Relaxed structures from a DFT study of a free-standing (-111) film of 6 cation layers cut from monoclinic (P21/c) HfO2; bare, doped with 2 La for Hf and 1 O vacancy per 44 Å² cell

They can include metastable forms, forms that only their symmetry keeps from distorting, and reference structures, such as a clean host or a free molecule. Many lattices were held, and may come from another functional. Learned potentials proposed many of the starting structures, and made any amorphous part.

A film (22 Hf, 2 La and 47 O atoms), relaxed in r2SCAN+rVV10:
71
Lattice="6.6928 0 0 3.2212 6.5086 0 0 0 32.1" pbc="T T F"
O 8.478 4.33 7.006
O 5.523 3.481 7.446
O 0.297 0.137 7.558
O 3.38 2.31 7.908
Hf 3.541 4.421 7.895
Hf 5.367 1.536 8.163
O 7.223 6.459 8.183
Hf 7.126 4.405 8.437
Hf 2.076 0.828 8.452
O 7.316 2.268 8.944
O 5.133 5.355 9.155
O 2.359 4.507 9.5
O 5.119 1.836 10.122
O 2.359 1.107 10.502
O 6.868 4.193 10.733
Hf 7.073 2.029 11.044
O 3.414 6.495 11.173
Hf 5.357 5.566 11.278
Hf 8.811 4.935 11.478
O 4.061 4.031 11.621
Hf 3.849 2.012 11.749
O 7.312 6.348 12.04
O 1.891 2.908 12.255
O 5.776 2.13 12.615
O 5.147 6.016 13.291
O 9.048 5.204 13.661
O 3.619 1.788 13.88
Hf 7.072 6.109 14.183
O 6.877 4.082 14.298
Hf 2.122 3.202 14.443
Hf 5.588 2.525 14.613
O 0.831 1.644 14.747
Hf 3.859 6.125 14.869
O 4.096 3.939 15.175
O 5.355 0.523 15.393
O 5.791 6.222 15.777
O 1.921 3.619 16.424
O 5.831 2.809 16.798
O 3.621 5.9 17.015
Hf 3.869 3.72 17.307
O 3.662 1.69 17.452
Hf 5.598 0.8 17.581
Hf 2.367 0.133 17.772
O 7.527 5.755 17.901
Hf 7.319 3.726 18.011
O 0.871 1.542 18.328
O 5.354 4.637 18.544
O 2.572 3.831 18.874
O 5.404 1.193 19.578
O 2.603 0.42 19.98
O 7.088 3.502 20.149
Hf 7.302 1.32 20.494
O 3.696 5.796 20.653
Hf 2.388 4.23 20.842
Hf 5.608 4.913 20.762
O 4.303 3.345 20.986
Hf 4.123 1.342 21.169
O 7.607 5.668 21.377
O 2.089 2.262 21.704
O 6.051 1.441 22.1
O 5.556 5.051 22.837
O 2.586 4.484 22.972
O 3.713 1.019 23.24
Hf 7.519 5.446 23.464
Hf 2.292 2.487 23.849
La 5.68 1.977 24.393
O 7.307 3.675 24.414
La 4.053 5.377 24.627
O 1.233 1.099 24.761
O 8.629 6.237 24.943
O 3.71 3.096 25.094

A film (22 Hf, 2 La and 47 O atoms), relaxed in r2SCAN+rVV10:
71
Lattice="6.6928 0 0 3.2212 6.5086 0 0 0 32" pbc="T T F"
O 8.478 4.282 6.98
O 5.511 3.458 7.419
O 0.289 0.131 7.535
Hf 3.53 4.419 7.881
O 3.373 2.328 8.006
O 7.184 6.449 8.049
Hf 5.353 1.519 8.144
Hf 2.067 0.808 8.436
Hf 7.116 4.401 8.401
O 7.308 2.258 8.938
O 5.129 5.342 9.137
O 2.317 4.612 9.459
O 5.127 1.713 10.113
O 2.352 1.052 10.494
O 6.862 4.167 10.708
Hf 7.062 1.993 11.031
Hf 5.351 5.521 11.275
O 3.425 6.473 11.28
O 4.025 3.979 11.485
Hf 8.801 4.897 11.463
Hf 3.846 1.974 11.729
O 7.307 6.3 12.069
O 1.884 2.872 12.232
O 5.747 2.225 12.575
O 5.174 5.766 13.32
O 9.035 5.089 13.668
O 3.627 1.71 13.847
Hf 7.064 6.02 14.204
Hf 2.121 3.093 14.435
O 0.784 1.523 14.508
Hf 5.587 2.419 14.609
O 6.898 4.02 14.554
Hf 3.861 6.037 14.866
O 4.098 3.835 15.219
O 5.36 0.419 15.398
O 5.756 6.423 15.763
O 1.989 3.119 16.447
O 5.775 2.507 16.786
O 3.634 5.756 16.976
Hf 3.87 3.51 17.338
Hf 5.659 0.565 17.626
O 7.49 5.598 17.558
Hf 5.585 6.471 17.797
Hf 7.298 3.594 17.933
O 3.818 1.547 18.186
O 5.402 4.496 18.25
O 0.825 1.436 18.411
O 2.479 3.936 18.752
O 8.935 6.505 19.764
O 7.166 3.733 20.072
O 5.681 6.386 20.099
O 4.157 3.644 20.428
Hf 2.352 4.592 20.682
La 0.728 1.314 20.852
La 4.089 1.378 20.893
Hf 5.679 4.625 21.195
O 5.847 2.637 21.961
O 7.613 5.502 22.023
O 3.72 5.628 22.01
O 2.294 2.747 22.086
O 5.628 4.684 23.305
O 4.193 1.258 23.464
O 7.212 1.243 23.626
Hf 5.706 2.694 23.904
Hf 2.344 2.26 24.051
Hf 3.981 5.741 24.077
Hf 7.29 5.74 24.052
O 3.856 3.555 24.64
O 7.505 3.591 24.598
O 2.414 0.192 24.914
O 8.968 5.921 25.02

A film (22 Hf, 2 La and 47 O atoms), relaxed in r2SCAN+rVV10:
71
Lattice="6.6928 0 0 3.2212 6.5086 0 0 0 32.1" pbc="T T F"
O 8.468 4.373 6.981
O 5.509 3.533 7.42
O 0.283 0.196 7.538
O 3.367 2.378 7.929
Hf 3.527 4.481 7.875
O 3.977 0.007 8.114
Hf 5.352 1.591 8.14
Hf 2.063 0.88 8.433
Hf 7.112 4.465 8.409
O 7.303 2.326 8.928
O 5.121 5.41 9.135
O 2.332 4.609 9.47
O 5.113 1.851 10.105
O 2.348 1.148 10.486
O 6.855 4.246 10.712
Hf 7.059 2.078 11.025
O 0.187 0.042 11.202
Hf 5.345 5.612 11.268
Hf 8.797 4.985 11.458
O 4.035 4.074 11.556
Hf 3.843 2.059 11.729
O 7.302 6.393 12.04
O 1.879 2.958 12.23
O 5.757 2.238 12.591
O 5.148 5.976 13.29
O 9.029 5.231 13.653
O 3.616 1.814 13.852
Hf 7.056 6.141 14.183
Hf 2.121 3.222 14.407
O 6.884 4.125 14.407
O 7.495 1.658 14.625
Hf 5.586 2.544 14.61
Hf 3.841 6.155 14.864
O 4.1 3.962 15.158
O 5.342 0.554 15.415
O 5.75 6.383 15.754
O 1.979 3.426 16.411
O 5.809 2.791 16.826
O 3.606 5.863 16.987
Hf 3.883 3.693 17.302
Hf 5.575 0.734 17.644
O 3.713 1.665 17.692
O 7.462 5.677 17.668
Hf 2.344 0.126 17.766
Hf 7.395 3.691 17.965
O 0.799 1.51 18.294
O 5.291 4.67 18.609
O 2.609 3.891 18.822
O 5.38 0.469 19.773
O 2.61 0.286 19.998
O 7.208 3.653 20.076
La 7.315 1.429 20.715
Hf 5.712 4.806 20.706
O 4.668 3.093 20.958
La 2.511 4.598 21.004
Hf 4.049 1.178 21.334
O 2.371 2.338 21.911
O 7.196 5.554 21.889
O 4.497 5.633 22.233
O 5.829 1.052 22.426
O 2.397 4.508 23.435
O 3.669 0.978 23.526
Hf 2.307 2.503 23.927
O 6.958 3.356 23.877
Hf 7.288 5.46 23.998
Hf 5.63 1.827 24.26
Hf 3.969 5.583 24.252
O 0.97 1.099 24.572
O 4.093 3.176 24.754
O 5.704 5.404 25.119
O 8.775 6.393 25.074

A film (22 Hf, 2 La and 47 O atoms), relaxed in r2SCAN+rVV10:
71
Lattice="6.6928 0 0 3.2212 6.5086 0 0 0 32.1" pbc="T T F"
O 8.472 4.297 7.017
O 5.515 3.452 7.454
O 0.289 0.112 7.572
O 3.372 2.288 7.938
Hf 3.533 4.397 7.907
Hf 5.359 1.509 8.175
O 7.212 6.432 8.18
Hf 7.118 4.379 8.447
Hf 2.069 0.799 8.468
O 7.308 2.242 8.961
O 5.125 5.326 9.168
O 2.346 4.501 9.507
O 5.115 1.789 10.137
O 2.352 1.072 10.519
O 6.86 4.164 10.746
Hf 7.063 1.999 11.061
O 3.41 6.468 11.212
Hf 5.351 5.534 11.295
Hf 8.804 4.905 11.488
O 4.046 3.997 11.609
Hf 3.847 1.981 11.763
O 7.307 6.315 12.062
O 1.884 2.879 12.264
O 5.763 2.131 12.628
O 5.149 5.929 13.314
O 9.036 5.163 13.679
O 3.618 1.743 13.89
Hf 7.067 6.07 14.203
Hf 2.117 3.154 14.441
O 6.875 4.05 14.389
Hf 5.582 2.474 14.648
O 0.807 1.587 14.691
Hf 3.852 6.079 14.887
O 4.089 3.892 15.196
O 5.342 0.47 15.452
O 5.783 6.286 15.785
O 1.94 3.431 16.434
O 5.792 2.716 16.826
O 3.614 5.825 17.017
Hf 3.839 3.637 17.351
Hf 5.637 0.693 17.663
Hf 2.337 0.092 17.788
O 3.755 1.618 17.821
O 7.488 5.669 17.897
Hf 7.326 3.628 18.015
O 0.834 1.521 18.322
O 5.304 4.601 18.552
O 2.54 3.769 18.862
O 5.777 0.43 19.802
O 2.324 0.281 19.923
O 6.953 3.402 20.118
Hf 0.691 1.386 20.726
Hf 5.585 4.874 20.707
La 8.965 4.689 20.971
La 4.047 1.365 21.211
O 4.269 3.589 21.165
O 2.032 2.392 21.918
O 4.219 6.101 21.972
O 6.929 5.463 22.066
O 6.095 1.784 22.283
O 2.399 4.669 23.318
O 3.853 1.176 23.594
Hf 2.38 2.682 23.91
Hf 7.345 5.614 24.126
Hf 3.99 5.74 24.114
Hf 5.784 2.057 24.233
O 1.063 1.222 24.364
O 7.194 3.564 24.496
O 4.221 3.473 24.585
O 5.71 0.064 25.021
O 5.683 5.678 25.083

A film (22 Hf, 2 La and 47 O atoms), relaxed in r2SCAN+rVV10:
71
Lattice="6.6928 0 0 3.2212 6.5086 0 0 0 32.3" pbc="T T F"
O 8.629 4.305 6.997
O 5.67 3.459 7.439
O 0.451 0.099 7.559
O 3.531 2.272 7.885
Hf 3.693 4.393 7.883
Hf 5.514 1.509 8.159
O 7.38 6.426 8.202
Hf 7.278 4.371 8.43
Hf 2.228 0.799 8.455
O 7.459 2.236 8.93
O 5.285 5.326 9.169
O 2.52 4.448 9.489
O 5.261 1.823 10.116
O 2.502 1.092 10.498
O 7.012 4.162 10.72
Hf 7.215 2.002 11.038
O 3.567 6.46 11.153
Hf 5.507 5.545 11.279
Hf 8.942 4.915 11.453
O 4.223 4.014 11.671
Hf 4.002 1.976 11.757
O 7.435 6.321 12.02
O 2.034 2.883 12.246
O 5.936 2.049 12.614
O 5.31 6.123 13.34
O 9.149 5.187 13.566
O 3.741 1.78 13.892
O 6.984 4.051 14.205
Hf 7.213 6.066 14.239
Hf 2.263 3.206 14.401
Hf 5.682 2.544 14.616
Hf 3.893 6.112 14.748
O 1.04 1.698 15
O 4.255 4.02 15.048
O 5.556 0.526 15.146
O 2.108 4.169 16.211
O 6.479 6.119 16.202
O 5.501 2.66 16.733
O 3.898 5.971 16.787
Hf 3.871 3.866 17.316
La 5.342 0.406 17.598
O 3.145 2.013 17.699
La 7.326 3.534 17.849
Hf 2.178 0.254 17.903
O 7.333 1.334 18.535
O 5.369 4.762 18.574
O 2.514 4.603 18.847
O 5.284 1.034 19.81
O 2.561 0.365 20.003
O 7.106 3.463 20.284
Hf 7.174 1.3 20.642
O 4.153 3.318 20.829
Hf 5.555 4.855 20.821
Hf 2.298 4.292 20.975
O 3.666 5.839 21.009
Hf 3.999 1.281 21.307
O 7.456 5.637 21.606
O 2.077 2.197 21.801
O 5.898 1.689 22.221
O 5.363 4.952 22.844
O 2.467 4.386 23.129
O 3.776 0.967 23.411
Hf 2.316 2.429 23.869
Hf 7.202 5.323 23.91
O 1.001 0.869 24.128
Hf 5.728 1.719 24.197
O 7.164 3.278 24.404
Hf 4.092 5.307 24.375
O 4.087 3.113 24.779
O 8.817 6.274 24.885
O 5.81 5.504 25.303

A film (22 Hf, 2 La and 47 O atoms), relaxed in r2SCAN+rVV10:
71
Lattice="6.6928 0 0 3.2212 6.5086 0 0 0 32.4" pbc="T T F"
O 8.569 4.238 6.978
O 5.596 3.418 7.418
O 0.381 0.076 7.525
Hf 3.613 4.373 7.89
O 3.466 2.282 7.995
O 7.277 6.405 8.05
Hf 5.451 1.475 8.131
Hf 2.157 0.768 8.419
Hf 7.207 4.352 8.398
O 7.399 2.211 8.912
O 5.224 5.298 9.137
O 2.391 4.561 9.469
O 5.237 1.679 10.101
O 2.418 1.025 10.474
O 6.939 4.08 10.719
Hf 7.164 1.938 11.032
Hf 5.43 5.465 11.247
O 3.505 6.405 11.272
O 4.105 3.906 11.447
Hf 8.859 4.836 11.487
Hf 3.947 1.912 11.688
O 7.337 6.263 11.988
O 1.955 2.785 12.29
O 5.904 2.071 12.633
O 5.126 5.576 13.319
O 9.125 5.03 13.661
O 3.775 1.882 13.777
O 7.057 3.731 14.424
La 7.074 6.057 14.441
Hf 2.232 3.009 14.543
Hf 5.532 2.577 14.602
Hf 3.847 5.957 14.784
O 1.756 1.117 15.16
O 5.754 0.706 15.278
O 4.089 3.886 15.312
O 1.983 3.647 16.557
O 5.799 2.941 16.902
O 4.053 5.852 16.9
O 7.025 5.701 17.114
Hf 3.874 3.777 17.482
La 5.618 0.619 17.716
O 3.556 1.802 17.777
Hf 2.311 0.242 18.043
Hf 7.27 3.8 18.065
O 0.926 1.703 18.581
O 5.37 4.725 18.807
O 2.441 4.497 18.925
O 5.423 1.181 19.929
O 2.629 0.45 20.127
O 7.148 3.599 20.302
Hf 7.3 1.441 20.697
Hf 5.603 4.951 20.941
O 4.211 3.418 21.011
O 3.704 5.939 20.968
Hf 2.348 4.397 21.076
Hf 4.104 1.386 21.403
O 7.524 5.726 21.716
O 2.134 2.321 21.899
O 6.017 1.786 22.319
O 5.396 5.161 22.957
O 2.553 4.529 23.234
O 3.861 1.111 23.494
Hf 2.399 2.571 23.966
Hf 7.271 5.467 24.014
O 1.089 1.023 24.307
Hf 5.814 1.859 24.29
O 7.23 3.427 24.461
Hf 4.161 5.45 24.511
O 4.165 3.249 24.886
O 8.884 6.414 24.986
O 5.894 5.628 25.422

A film (22 Hf, 2 La and 47 O atoms), relaxed in r2SCAN+rVV10:
71
Lattice="6.6928 0 0 3.2212 6.5086 0 0 0 32.4" pbc="T T F"
O 8.572 4.159 6.987
O 5.582 3.371 7.424
O 0.388 0.027 7.523
Hf 3.613 4.334 7.898
O 7.238 6.357 7.953
Hf 5.431 1.417 8.119
O 3.463 2.251 8.097
Hf 2.153 0.705 8.443
Hf 7.195 4.316 8.396
O 7.386 2.164 8.914
O 5.22 5.256 9.175
O 2.38 4.619 9.453
O 5.228 1.495 10.089
O 2.419 0.958 10.51
O 6.943 4.06 10.693
Hf 7.142 1.892 11.005
Hf 5.427 5.39 11.332
O 4.071 3.849 11.446
O 3.564 6.369 11.394
Hf 8.864 4.835 11.468
Hf 3.945 1.838 11.711
O 7.321 6.19 12.104
O 1.923 2.829 12.283
O 5.823 2.094 12.477
O 5.336 5.295 13.48
O 9.1 5.066 13.6
O 3.63 1.58 13.826
Hf 7.202 5.993 14.34
Hf 2.247 3.04 14.369
O 0.999 1.484 14.63
La 5.631 2.67 14.683
Hf 3.903 6.018 14.92
O 7.447 4.095 15.292
O 5.45 0.348 15.501
O 3.73 3.948 15.5
O 5.796 6.145 15.845
O 5.497 2.588 17.118
O 3.687 5.913 17.09
O 2.798 2.176 17.217
Hf 3.933 3.842 17.612
Hf 5.721 0.719 17.795
Hf 2.325 0.287 17.853
La 7.397 3.75 17.952
O 7.415 6.076 17.982
O 0.784 1.418 18.616
O 5.346 4.774 18.735
O 2.655 4.207 19.079
O 5.348 1.238 19.76
O 2.605 0.519 20.103
O 7.134 3.547 20.408
Hf 7.306 1.391 20.705
Hf 5.614 4.974 20.905
O 3.673 5.903 20.93
O 4.278 3.407 21.134
Hf 2.35 4.346 21.147
Hf 4.088 1.366 21.361
O 7.536 5.732 21.672
O 2.141 2.278 21.919
O 6.018 1.615 22.292
O 5.387 5.269 22.92
O 2.559 4.519 23.255
O 3.853 1.097 23.481
Hf 2.404 2.541 23.972
Hf 7.267 5.467 23.992
Hf 5.803 1.833 24.26
O 7.195 3.413 24.331
O 1.096 1.03 24.407
Hf 4.169 5.446 24.501
O 4.181 3.233 24.862
O 8.879 6.399 24.974
O 5.907 5.576 25.413
